Relaxed structures from a DFT study of the aqueous cleavage of the Ge-O bond of GeF3-OGe(OH)3 (a cluster model of GeO2) by HF2⁻; 3 further explicit waters

They can include metastable forms and fragments. Learned potentials proposed many of the starting structures.

The reactants' complex (5 F, 2 Ge, 10 H and 7 O atoms, charge -1, singlet), relaxed in B3LYP-D4 in a continuum of water:
24
pbc="F F F"
O -1.781 -1.208 1.271
Ge -0.726 0.068 1.832
O 0.985 -0.253 2.032
O -1.258 0.637 3.418
O -0.909 1.431 0.624
Ge -0.011 2.883 0.404
F -0.37 4.096 1.591
F 1.712 2.71 0.433
F -0.398 3.598 -1.123
F -1.255 -2.156 -1.021
F 1.134 0.761 -2.314
O -1.157 0.181 -1.978
O 2.248 -0.703 -0.245
O 1.14 -3.132 -0.827
H -1.55 -1.592 0.362
H 1.46 -0.405 1.157
H -2.225 0.705 3.487
H -1.199 -0.78 -1.659
H 0.125 0.501 -2.184
H -1.391 0.698 -1.184
H 1.91 -0.122 -0.957
H 1.925 -1.607 -0.493
H 1.388 -3.508 -1.684
H 0.204 -2.804 -0.942

The products' complex (5 F, 2 Ge, 10 H and 7 O atoms, charge -1, singlet), relaxed in B3LYP-D4 in a continuum of water:
24
pbc="F F F"
O 2.168 2.06 2.96
Ge 1.294 1.083 1.772
O 0.656 -0.245 2.743
O 0.084 2.083 0.963
O 2.353 0.471 0.452
Ge -0.247 -0.031 -2.503
F -1.504 -1.329 -2.377
F -1.15 0.924 -1.178
F 1.056 1.225 -2.451
F 0.678 -0.984 -3.736
F -1.173 0.856 -3.776
O -0.688 -1.834 0.963
O 0.726 -0.986 -1.083
O -2.86 -0.309 0.565
H 2.556 2.862 2.574
H 0.163 -0.891 2.176
H -0.321 1.65 0.179
H -1.579 -1.402 0.868
H -0.846 -2.783 1.087
H 1.412 -0.429 -0.615
H 3.085 -0.077 0.781
H 0.153 -1.375 -0.349
H -2.39 0.177 -0.145
H -3.624 -0.716 0.13

An intermediate (5 F, 2 Ge, 10 H and 7 O atoms, charge -1, singlet), relaxed in B3LYP-D4 in a continuum of water:
24
pbc="F F F"
O -2.599 -0.671 0.804
Ge -1.205 0.204 1.469
O -1.657 1.658 2.387
O -0.533 -1.009 2.588
O -0.024 0.648 0.233
Ge -0.374 2.008 -1.033
F -0.741 3.314 -2.242
F -0.604 3.226 0.343
F -2.17 1.597 -0.918
F -0.204 0.8 -2.423
F 1.404 2.376 -1.118
O 1.101 -2.847 1.315
O 1.739 -1.019 -2.673
O 1.954 -0.886 -0.118
H -2.915 -0.191 0.017
H -1.369 2.439 1.867
H 0.02 -0.61 3.28
H 1.174 -0.221 0.047
H 0.57 -3.5 0.832
H 0.996 -0.371 -2.702
H 1.375 -1.847 -3.026
H 1.675 -1.738 0.375
H 0.451 -2.304 1.821
H 1.934 -1.056 -1.127

An intermediate (5 F, 2 Ge, 10 H and 7 O atoms, charge -1, singlet), relaxed in B3LYP-D4 in a continuum of water:
24
pbc="F F F"
O -1.95 -1.655 -0.609
Ge -0.228 -1.364 -0.358
O 0.18 -0.884 1.306
O 0.573 -2.887 -0.74
O 0.359 -0.12 -1.488
Ge 0.684 1.608 -1.353
F 0.502 2.501 0.166
F 1.208 2.416 -2.835
F -1.039 2.095 -1.769
F 2.456 1.373 -0.924
F 3.23 -2.572 -0.001
O -2.952 0.881 -0.275
O 2.852 -0.447 1.06
O -1.658 0.87 2.162
H -2.452 -0.806 -0.524
H -0.473 -0.222 1.677
H 1.532 -2.858 -0.527
H 3.102 -1.65 0.454
H -3.855 1.192 -0.441
H -2.366 1.403 -0.865
H 1.901 -0.518 1.329
H 2.842 0.241 0.358
H -2.229 0.48 2.842
H -2.22 0.923 1.353

An intermediate (5 F, 2 Ge, 10 H and 7 O atoms, charge -1, singlet), relaxed in B3LYP-D4 in a continuum of water:
24
pbc="F F F"
O 2.273 -0.684 -1.549
Ge 0.618 -0.1 -1.737
O 0.69 0.759 -3.289
O -0.462 -1.527 -1.807
O 0.177 0.955 -0.39
Ge -1.517 1.457 0.18
F -0.757 2.562 1.404
F -2.319 0.274 -0.99
F -1.699 2.8 -1.023
F -3.152 1.778 0.91
F 2.528 -1.492 1.143
O 1.943 0.761 1.586
O -0.172 -2.225 0.936
O -1.401 -0.022 1.54
H 2.43 -1.066 -0.66
H -0.159 1.163 -3.532
H -1.374 -1.205 -1.654
H 1.48 0.85 2.435
H 2.288 -0.48 1.401
H 1.253 0.925 0.877
H -0.908 -0.883 1.293
H -0.279 -2.241 -0.039
H -2.269 -0.273 1.897
H 0.788 -2.086 1.07

An intermediate (5 F, 2 Ge, 10 H and 7 O atoms, charge -1, singlet), relaxed in B3LYP-D4 in a continuum of water:
24
pbc="F F F"
O 0.343 -0.829 -3.366
Ge 0.744 -0.265 -1.744
O 1.862 -1.354 -0.917
O 1.353 1.363 -1.993
O -0.745 -0.133 -0.708
Ge -1.479 -1.496 0.523
F -0.961 -2.725 -0.722
F -2.092 -2.768 1.66
F -3.086 -1.348 -0.307
F -1.956 -0.13 1.632
F 1.322 0.398 2.214
O 1.348 2.503 0.489
O -1.327 2.22 0.05
O 0.252 -1.557 1.304
H 0.148 -1.78 -3.393
H 1.477 -1.591 -0.038
H 1.443 1.843 -1.129
H 1.442 1.785 1.154
H 1.911 3.233 0.79
H -0.419 2.53 0.285
H -1.746 1.996 0.899
H -1.001 0.84 -0.444
H 0.33 -2.302 1.921
H 0.837 -0.431 1.838
